Relaxed structures: P42/mnm MgF2(100) on Pm-3m KZnF3(100)

6 cells of MgF2(100) on 5 of KZnF3(100), with [010] along [012]; the film is strained by −0.7% and −1.7% in the plane and +1.4% along its normal. The learned potential PET-MAD placed the film on the substrate, for up to three pairs of terminations. DFT then relaxed up to 6 Å on each side of the interface, with the rest of the substrate held and the rest of the film rigid, and the same atoms of each slab alone.

The interface (171 F, 25 K, 48 Mg and 25 Zn atoms), relaxed in r2SCAN+rVV10:
269
Lattice="4.0344 8.0688 0 -8.0688 4.0344 0 0 0 51.2" pbc="T T F"
F -2.022 2.016 6.564
F -6.057 6.05 6.564
F -2.022 6.05 6.564
F 2.012 6.05 6.564
F -2.022 10.085 6.564
K -4.037 4.032 6.733
K -0.003 4.032 6.733
K -4.037 8.067 6.733
K -0.003 8.067 6.733
K 4.032 8.067 6.733
Zn -2.021 2.017 8.557
F -0.003 2.015 8.601
F -6.055 4.034 8.601
F -2.021 4.034 8.601
F 2.014 4.034 8.601
F -4.037 6.049 8.601
F -0.003 6.049 8.601
Zn -6.055 6.051 8.557
Zn -2.021 6.051 8.557
Zn 2.014 6.051 8.557
F -2.021 8.069 8.601
F 2.014 8.069 8.601
F -4.037 10.083 8.601
Zn -2.021 10.086 8.557
F -0.003 10.083 8.601
F -2.018 2.016 10.587
K -4.036 4.03 10.623
K -0.002 4.031 10.623
F -6.053 6.05 10.587
F -2.018 6.05 10.587
F 2.016 6.05 10.587
K -4.036 8.065 10.623
K -0.002 8.065 10.623
K 4.033 8.065 10.623
F -2.018 10.085 10.587
F -4.034 2.017 12.603
Zn -2.017 2.017 12.603
F 0 2.017 12.603
F -6.052 4.034 12.603
F -2.017 4.034 12.603
F 2.017 4.034 12.603
Zn -6.052 6.052 12.603
F -4.034 6.052 12.603
Zn -2.017 6.052 12.603
F 0 6.052 12.603
Zn 2.017 6.052 12.603
F -2.017 8.069 12.603
F 2.017 8.069 12.603
F -4.034 10.086 12.603
Zn -2.017 10.086 12.603
K 0 0 14.62
F -2.017 2.017 14.62
K -4.034 4.034 14.62
K 0 4.034 14.62
F -6.052 6.052 14.62
F -2.017 6.052 14.62
F 2.017 6.052 14.62
K -4.034 8.069 14.62
K 0 8.069 14.62
F -2.017 10.086 14.62
F -4.034 2.017 16.637
Zn -2.017 2.017 16.637
F 0 2.017 16.637
F -6.052 4.034 16.637
F -2.017 4.034 16.637
F 2.017 4.034 16.637
Zn -6.052 6.052 16.637
F -4.034 6.052 16.637
Zn -2.017 6.052 16.637
F 0 6.052 16.637
Zn 2.017 6.052 16.637
F -2.017 8.069 16.637
F 2.017 8.069 16.637
F -4.034 10.086 16.637
Zn -2.017 10.086 16.637
K 0 0 18.654
F -2.017 2.017 18.654
K -4.034 4.034 18.654
K 0 4.034 18.654
F -6.052 6.052 18.654
F -2.017 6.052 18.654
F 2.017 6.052 18.654
K -4.034 8.069 18.654
K 0 8.069 18.654
F -2.017 10.086 18.654
F -4.024 6.063 20.518
F 1.964 8.012 20.506
F -3.995 2.05 20.583
F -6.1 4.068 20.629
F 1.972 4.097 20.642
Zn -6.062 6.109 20.644
F -2.025 8.046 20.642
Zn -1.985 1.945 20.702
F 0.001 2.045 20.693
Zn -2.055 6.067 20.694
Zn 1.999 6.064 20.713
F -4.043 10.077 20.691
Zn -2.015 10.093 20.665
F -1.989 4.037 20.769
F -0.063 6.045 20.828
K -4.087 4.12 22.303
K -0.064 8.172 22.492
F -5.796 6.294 22.592
F -1.896 10.012 22.617
F -1.957 1.462 22.665
K -0.172 4.024 22.739
F 2.14 6.152 22.809
K -4.052 8.308 22.774
K -3.832 11.912 22.793
F -2.509 6.212 22.923
F -5.658 4.223 24.218
F -0.243 6.364 24.162
F 0.013 1.949 24.27
F -3.05 3.054 24.293
F 1.701 4.04 24.619
Zn -6.074 6.105 24.55
Zn -1.848 1.551 24.781
Zn 1.591 5.975 24.774
Zn -2.162 6.281 24.871
Zn -4.789 2.705 25.118
F 2.615 7.668 25.275
F -4.183 6.262 25.479
F -2.461 10.098 25.498
F 0.291 9.035 25.57
F -1.571 4.758 25.78
F -1.973 7.647 26.318
F -6.584 5.423 26.405
F -4.815 9.312 26.366
F -1.305 2.307 26.592
F 0.771 6.391 26.572
F -4.082 3.741 26.656
Mg -2.996 9.263 27.122
Mg -0.212 7.984 27.196
Mg -2.228 3.92 27.334
Mg -4.838 5.427 27.301
Mg 0.431 2.604 27.443
Mg 2.531 6.759 27.353
F -1.168 9.53 28.023
F -3.082 5.54 28.141
F -5.817 6.956 28.146
F 1.565 8.273 28.115
F -3.742 10.929 28.086
F -0.424 4.157 28.19
F -3.484 8.189 28.705
F -0.112 1.446 28.846
F -2.796 2.82 28.827
F -5.5 4.24 28.785
F 1.951 5.585 28.842
F -0.772 6.886 28.759
Mg -4.602 2.638 29.569
Mg 0.151 5.369 29.634
Mg -2.536 6.7 29.631
Mg -1.909 1.284 29.675
Mg -7.248 3.964 29.652
Mg -5.228 8.061 29.652
F 1.065 3.833 30.524
F -1.618 5.181 30.524
F -4.312 6.528 30.515
F 3.07 7.83 30.514
F 0.35 9.195 30.506
F -2.299 10.526 30.502
F -1.296 2.473 31.108
F -3.989 3.824 31.075
F -6.677 5.163 31.107
F 0.724 6.527 31.103
F -1.969 7.869 31.091
F -4.641 9.212 31.104
Mg 0.467 2.642 31.986
Mg -2.222 3.987 31.986
Mg -4.912 5.332 31.986
Mg 2.485 6.677 31.986
Mg -0.205 8.021 31.986
Mg -2.895 9.366 31.986
F -0.475 4.115 32.901
F -3.165 5.46 32.901
F -5.854 6.805 32.901
F 1.542 8.149 32.901
F -1.148 9.494 32.901
F -3.837 10.839 32.901
F -0.141 1.428 33.397
F -2.83 2.773 33.397
F -5.52 4.117 33.397
F 1.877 5.462 33.397
F -0.813 6.807 33.397
F -3.502 8.152 33.397
Mg -1.888 1.298 34.311
Mg -4.577 2.643 34.311
Mg -7.267 3.988 34.311
Mg 0.129 5.333 34.311
Mg -2.56 6.677 34.311
Mg -5.25 8.022 34.311
F 1.072 3.859 35.226
F -1.618 5.204 35.226
F -4.308 6.549 35.226
F 3.089 7.893 35.226
F 0.399 9.238 35.226
F -2.29 10.583 35.226
F -1.28 2.513 35.722
F -3.97 3.857 35.722
F -6.659 5.202 35.722
F 0.737 6.547 35.722
F -1.953 7.892 35.722
F -4.642 9.237 35.722
Mg 0.467 2.642 36.637
Mg -2.222 3.987 36.637
Mg -4.912 5.332 36.637
Mg 2.485 6.677 36.637
Mg -0.205 8.021 36.637
Mg -2.895 9.366 36.637
F -0.475 4.115 37.552
F -3.165 5.46 37.552
F -5.854 6.805 37.552
F 1.542 8.149 37.552
F -1.148 9.494 37.552
F -3.837 10.839 37.552
F -0.141 1.428 38.049
F -2.83 2.773 38.049
F -5.52 4.117 38.049
F 1.877 5.462 38.049
F -0.813 6.807 38.049
F -3.502 8.152 38.049
Mg -1.888 1.298 38.963
Mg -4.577 2.643 38.963
Mg -7.267 3.988 38.963
Mg 0.129 5.333 38.963
Mg -2.56 6.677 38.963
Mg -5.25 8.022 38.963
F 1.061 3.833 39.857
F -1.629 5.178 39.857
F -4.318 6.523 39.857
F 3.078 7.867 39.857
F 0.388 9.212 39.857
F -2.301 10.557 39.857
F -1.295 2.482 40.421
F -3.985 3.826 40.421
F -6.674 5.171 40.421
F 0.722 6.516 40.421
F -1.968 7.861 40.421
F -4.657 9.206 40.421
Mg 0.469 2.647 41.303
Mg -2.22 3.992 41.303
Mg -4.91 5.337 41.303
Mg 2.486 6.682 41.303
Mg -0.203 8.027 41.303
Mg -2.893 9.371 41.303
F -0.444 4.183 42.167
F -3.133 5.527 42.167
F -5.823 6.872 42.167
F 1.574 8.217 42.167
F -1.116 9.562 42.167
F -3.805 10.907 42.167
F -0.083 1.542 42.833
F -2.773 2.887 42.833
F -5.463 4.232 42.833
F 1.934 5.577 42.833
F -0.756 6.922 42.833
F -3.445 8.266 42.833
Mg -1.909 1.252 43.668
Mg -4.599 2.597 43.668
Mg -7.288 3.942 43.668
Mg 0.108 5.287 43.668
Mg -2.581 6.631 43.668
Mg -5.271 7.976 43.668
F 1.175 4.059 44.647
F -1.514 5.404 44.647
F -4.204 6.748 44.647
F 3.192 8.093 44.647
F 0.503 9.438 44.647
F -2.187 10.783 44.647

The strained slab of P42/mnm MgF2(100) alone (96 F and 48 Mg atoms), relaxed in r2SCAN+rVV10:
144
Lattice="4.0344 8.0688 0 -8.0688 4.0344 0 0 0 32" pbc="T T F"
F -1.189 2.695 6.848
F -3.878 4.039 6.848
F -6.568 5.384 6.848
F 0.829 6.729 6.848
F -1.861 8.074 6.848
F -4.551 9.419 6.848
Mg 0.443 2.596 7.803
Mg -2.247 3.941 7.803
Mg -4.936 5.286 7.803
Mg 2.46 6.63 7.803
Mg -0.229 7.975 7.803
Mg -2.919 9.32 7.803
F -0.42 4.232 8.638
F -3.109 5.577 8.638
F -5.799 6.922 8.638
F 1.598 8.267 8.638
F -1.092 9.612 8.638
F -3.782 10.957 8.638
F -0.108 1.494 9.305
F -2.798 2.839 9.305
F -5.487 4.184 9.305
F 1.909 5.529 9.305
F -0.78 6.873 9.305
F -3.47 8.218 9.305
Mg -1.884 1.304 10.162
Mg -4.574 2.649 10.162
Mg -7.263 3.994 10.162
Mg 0.133 5.339 10.162
Mg -2.556 6.684 10.162
Mg -5.246 8.028 10.162
F 1.059 3.828 11.05
F -1.631 5.172 11.05
F -4.321 6.517 11.05
F 3.076 7.862 11.05
F 0.386 9.207 11.05
F -2.303 10.552 11.05
F -1.294 2.484 11.621
F -3.984 3.829 11.621
F -6.674 5.174 11.621
F 0.723 6.519 11.621
F -1.967 7.864 11.621
F -4.656 9.208 11.621
Mg 0.465 2.642 12.511
Mg -2.224 3.987 12.511
Mg -4.914 5.331 12.511
Mg 2.482 6.676 12.511
Mg -0.207 8.021 12.511
Mg -2.897 9.366 12.511
F -0.477 4.115 13.426
F -3.167 5.46 13.426
F -5.856 6.804 13.426
F 1.54 8.149 13.426
F -1.15 9.494 13.426
F -3.839 10.839 13.426
F -0.143 1.427 13.923
F -2.832 2.772 13.923
F -5.522 4.117 13.923
F 1.875 5.462 13.923
F -0.815 6.807 13.923
F -3.505 8.151 13.923
Mg -1.89 1.298 14.836
Mg -4.58 2.642 14.836
Mg -7.269 3.987 14.836
Mg 0.127 5.332 14.836
Mg -2.562 6.677 14.836
Mg -5.252 8.022 14.836
F 1.07 3.859 15.752
F -1.62 5.203 15.752
F -4.31 6.548 15.752
F 3.087 7.893 15.752
F 0.397 9.238 15.752
F -2.292 10.583 15.752
F -1.282 2.512 16.247
F -3.972 3.857 16.247
F -6.662 5.202 16.247
F 0.735 6.547 16.247
F -1.955 7.891 16.247
F -4.644 9.236 16.247
Mg 0.465 2.642 17.163
Mg -2.224 3.987 17.163
Mg -4.914 5.331 17.163
Mg 2.482 6.676 17.163
Mg -0.207 8.021 17.163
Mg -2.897 9.366 17.163
F -0.477 4.115 18.078
F -3.167 5.46 18.078
F -5.856 6.804 18.078
F 1.54 8.149 18.078
F -1.15 9.494 18.078
F -3.839 10.839 18.078
F -0.143 1.427 18.574
F -2.832 2.772 18.574
F -5.522 4.117 18.574
F 1.875 5.462 18.574
F -0.815 6.807 18.574
F -3.505 8.151 18.574
Mg -1.89 1.298 19.488
Mg -4.58 2.642 19.488
Mg -7.269 3.987 19.488
Mg 0.127 5.332 19.488
Mg -2.562 6.677 19.488
Mg -5.252 8.022 19.488
F 1.059 3.833 20.383
F -1.631 5.177 20.383
F -4.321 6.522 20.383
F 3.076 7.867 20.383
F 0.386 9.212 20.383
F -2.303 10.557 20.383
F -1.297 2.481 20.947
F -3.987 3.826 20.947
F -6.676 5.171 20.947
F 0.72 6.516 20.947
F -1.97 7.86 20.947
F -4.659 9.205 20.947
Mg 0.467 2.647 21.829
Mg -2.222 3.992 21.829
Mg -4.912 5.337 21.829
Mg 2.484 6.681 21.829
Mg -0.205 8.026 21.829
Mg -2.895 9.371 21.829
F -0.446 4.182 22.692
F -3.135 5.527 22.692
F -5.825 6.872 22.692
F 1.572 8.217 22.692
F -1.118 9.561 22.692
F -3.808 10.906 22.692
F -0.085 1.542 23.359
F -2.775 2.887 23.359
F -5.465 4.232 23.359
F 1.932 5.576 23.359
F -0.758 6.921 23.359
F -3.447 8.266 23.359
Mg -1.911 1.252 24.193
Mg -4.601 2.596 24.193
Mg -7.29 3.941 24.193
Mg 0.106 5.286 24.193
Mg -2.583 6.631 24.193
Mg -5.273 7.976 24.193
F 1.173 4.058 25.172
F -1.516 5.403 25.172
F -4.206 6.748 25.172
F 3.19 8.093 25.172
F 0.501 9.438 25.172
F -2.189 10.782 25.172

The interface (171 F, 25 K, 48 Mg and 25 Zn atoms), relaxed in r2SCAN+rVV10:
269
Lattice="4.0344 8.0688 0 -8.0688 4.0344 0 0 0 53.76" pbc="T T F"
F -4.041 2.02 7.43
F -0.006 2.02 7.43
F -6.061 4.033 7.428
F -2.027 4.033 7.428
F 2.008 4.033 7.428
F -4.041 6.055 7.43
F -0.006 6.055 7.43
F -2.027 8.067 7.428
F 2.008 8.067 7.428
F -4.041 10.089 7.43
Zn -2.025 2.018 7.495
Zn -6.059 6.052 7.495
Zn -2.025 6.052 7.495
Zn 2.01 6.052 7.495
Zn -2.025 10.087 7.495
K -4.039 4.034 9.414
K -0.005 4.034 9.414
K -4.039 8.068 9.414
K -0.005 8.068 9.414
K 4.029 8.068 9.414
F -2.021 2.017 9.482
F -6.055 6.051 9.482
F -2.021 6.051 9.482
F 2.013 6.051 9.482
F -2.021 10.085 9.482
Zn -2.021 2.019 11.497
F -0.004 2.017 11.492
F -6.056 4.036 11.494
F -2.022 4.036 11.494
F 2.013 4.036 11.494
Zn -6.055 6.053 11.497
F -4.038 6.051 11.492
Zn -2.021 6.053 11.497
F -0.004 6.051 11.492
Zn 2.013 6.053 11.497
F -2.022 8.071 11.494
F 2.013 8.071 11.494
F -4.038 10.085 11.492
Zn -2.021 10.088 11.497
F -0.004 10.085 11.492
K 0 0 13.507
F -2.017 2.017 13.507
K -4.034 4.034 13.507
K 0 4.034 13.507
F -6.052 6.052 13.507
F -2.017 6.052 13.507
F 2.017 6.052 13.507
K -4.034 8.069 13.507
K 0 8.069 13.507
F -2.017 10.086 13.507
F -4.034 2.017 15.524
Zn -2.017 2.017 15.524
F 0 2.017 15.524
F -6.052 4.034 15.524
F -2.017 4.034 15.524
F 2.017 4.034 15.524
Zn -6.052 6.052 15.524
F -4.034 6.052 15.524
Zn -2.017 6.052 15.524
F 0 6.052 15.524
Zn 2.017 6.052 15.524
F -2.017 8.069 15.524
F 2.017 8.069 15.524
F -4.034 10.086 15.524
Zn -2.017 10.086 15.524
K 0 0 17.542
F -2.017 2.017 17.542
K -4.034 4.034 17.542
K 0 4.034 17.542
F -6.052 6.052 17.542
F -2.017 6.052 17.542
F 2.017 6.052 17.542
K -4.034 8.069 17.542
K 0 8.069 17.542
F -2.017 10.086 17.542
F -4.034 2.017 19.559
Zn -2.017 2.017 19.559
F 0 2.017 19.559
F -6.052 4.034 19.559
F -2.017 4.034 19.559
F 2.017 4.034 19.559
Zn -6.052 6.052 19.559
F -4.034 6.052 19.559
Zn -2.017 6.052 19.559
F 0 6.052 19.559
Zn 2.017 6.052 19.559
F -2.017 8.069 19.559
F 2.017 8.069 19.559
F -4.034 10.086 19.559
Zn -2.017 10.086 19.559
K -4.025 4.033 21.545
K -0.005 4.029 21.548
K -4.038 8.065 21.545
K 4.024 8.065 21.55
F -2.015 2.011 21.58
F -2.019 6.036 21.574
F -6.053 6.054 21.569
F 2.018 6.06 21.581
K 0.01 8.068 21.551
F -2.019 10.08 21.56
F -4.01 2.025 23.534
F -0.029 1.992 23.545
F -6.047 4.02 23.491
F -6.056 8.04 23.54
F -2.012 8.079 23.506
Zn -2.021 2.015 23.641
F -2.017 4.046 23.592
Zn -6.068 6.022 23.596
F -4.032 6.049 23.575
F 0.006 6.047 23.552
Zn 2.01 6.03 23.626
Zn -2.005 6.07 23.61
F 2.012 8.057 23.627
F -4.042 10.074 23.559
Zn -2.004 10.087 23.58
K 0.007 3.979 25.385
K -4.014 4.082 25.416
K -4.037 8.065 25.383
K -4.045 12.012 25.441
K -0.002 8.122 25.451
F -1.942 10.108 25.544
F -6.141 5.923 25.564
F 2.011 5.924 25.623
F -1.98 6.195 25.599
F -2.055 2.07 25.67
F -4.763 6.933 27.845
F 2.55 8.098 27.937
F 0.449 3.991 27.988
F -0.232 9.336 27.956
F -2.989 10.743 28.022
F -2.332 5.143 28.158
Mg -2.58 1.292 28.838
Mg -0.606 5.249 28.94
Mg -3.252 6.615 28.933
Mg -5.937 8.009 28.892
Mg -1.302 10.613 28.878
Mg -3.951 12.037 29
F -3.495 2.877 29.706
F -6.13 4.237 29.724
F 1.24 5.58 29.726
F -1.422 6.939 29.675
F -0.785 1.566 29.754
F -4.143 8.239 29.808
F -3.833 5.542 30.436
F -6.51 6.863 30.376
F 0.899 8.227 30.371
F -1.824 9.557 30.412
F -1.123 4.19 30.465
F -4.497 10.908 30.455
Mg -0.879 8.036 31.24
Mg -0.216 2.651 31.28
Mg -2.925 3.977 31.252
Mg -5.599 5.339 31.269
Mg 1.786 6.688 31.262
Mg -3.589 9.359 31.298
F -4.686 3.816 32.147
F -7.365 5.161 32.141
F 0.02 6.513 32.132
F -1.992 2.472 32.151
F -2.639 7.846 32.151
F -5.364 9.207 32.162
F 0.373 3.823 32.73
F -2.329 5.162 32.725
F -5.015 6.521 32.723
F 2.38 7.862 32.724
F -0.302 9.208 32.712
F -2.995 10.546 32.735
Mg -2.581 1.293 33.616
Mg -5.27 2.638 33.616
Mg -7.96 3.983 33.616
Mg -0.563 5.328 33.616
Mg -3.253 6.672 33.616
Mg -5.943 8.017 33.616
F -0.833 1.421 34.531
F -3.523 2.766 34.531
F -6.213 4.111 34.531
F 1.184 5.456 34.531
F -1.506 6.801 34.531
F -4.195 8.146 34.531
F -1.171 4.113 35.028
F -3.861 5.458 35.028
F -6.55 6.803 35.028
F 0.846 8.148 35.028
F -1.844 9.493 35.028
F -4.533 10.837 35.028
Mg -0.229 2.639 35.942
Mg -2.918 3.984 35.942
Mg -5.608 5.329 35.942
Mg 1.788 6.673 35.942
Mg -0.901 8.018 35.942
Mg -3.591 9.363 35.942
F -1.976 2.51 36.857
F -4.666 3.855 36.857
F -7.355 5.2 36.857
F 0.041 6.545 36.857
F -2.649 7.889 36.857
F -5.338 9.234 36.857
F 0.379 3.854 37.353
F -2.311 5.198 37.353
F -5.001 6.543 37.353
F 2.396 7.888 37.353
F -0.294 9.233 37.353
F -2.983 10.578 37.353
Mg -2.581 1.293 38.268
Mg -5.27 2.638 38.268
Mg -7.96 3.983 38.268
Mg -0.563 5.328 38.268
Mg -3.253 6.672 38.268
Mg -5.943 8.017 38.268
F -0.833 1.421 39.183
F -3.523 2.766 39.183
F -6.213 4.111 39.183
F 1.184 5.456 39.183
F -1.506 6.801 39.183
F -4.195 8.146 39.183
F -1.171 4.113 39.679
F -3.861 5.458 39.679
F -6.55 6.803 39.679
F 0.846 8.148 39.679
F -1.844 9.493 39.679
F -4.533 10.837 39.679
Mg -0.229 2.639 40.593
Mg -2.918 3.984 40.593
Mg -5.608 5.329 40.593
Mg 1.788 6.673 40.593
Mg -0.901 8.018 40.593
Mg -3.591 9.363 40.593
F -1.987 2.484 41.488
F -4.677 3.829 41.488
F -7.366 5.174 41.488
F 0.03 6.519 41.488
F -2.659 7.863 41.488
F -5.349 9.208 41.488
F 0.364 3.822 42.052
F -2.326 5.167 42.052
F -5.015 6.512 42.052
F 2.381 7.857 42.052
F -0.309 9.201 42.052
F -2.998 10.546 42.052
Mg -2.579 1.299 42.934
Mg -5.268 2.643 42.934
Mg -7.958 3.988 42.934
Mg -0.562 5.333 42.934
Mg -3.251 6.678 42.934
Mg -5.941 8.023 42.934
F -0.802 1.489 43.797
F -3.491 2.834 43.797
F -6.181 4.178 43.797
F 1.215 5.523 43.797
F -1.474 6.868 43.797
F -4.164 8.213 43.797
F -1.114 4.228 44.464
F -3.804 5.573 44.464
F -6.493 6.918 44.464
F 0.903 8.262 44.464
F -1.786 9.607 44.464
F -4.476 10.952 44.464
Mg -0.25 2.593 45.298
Mg -2.94 3.938 45.298
Mg -5.629 5.282 45.298
Mg 1.767 6.627 45.298
Mg -0.922 7.972 45.298
Mg -3.612 9.317 45.298
F -1.872 2.71 46.277
F -4.562 4.055 46.277
F -7.252 5.4 46.277
F 0.145 6.744 46.277
F -2.545 8.089 46.277
F -5.234 9.434 46.277
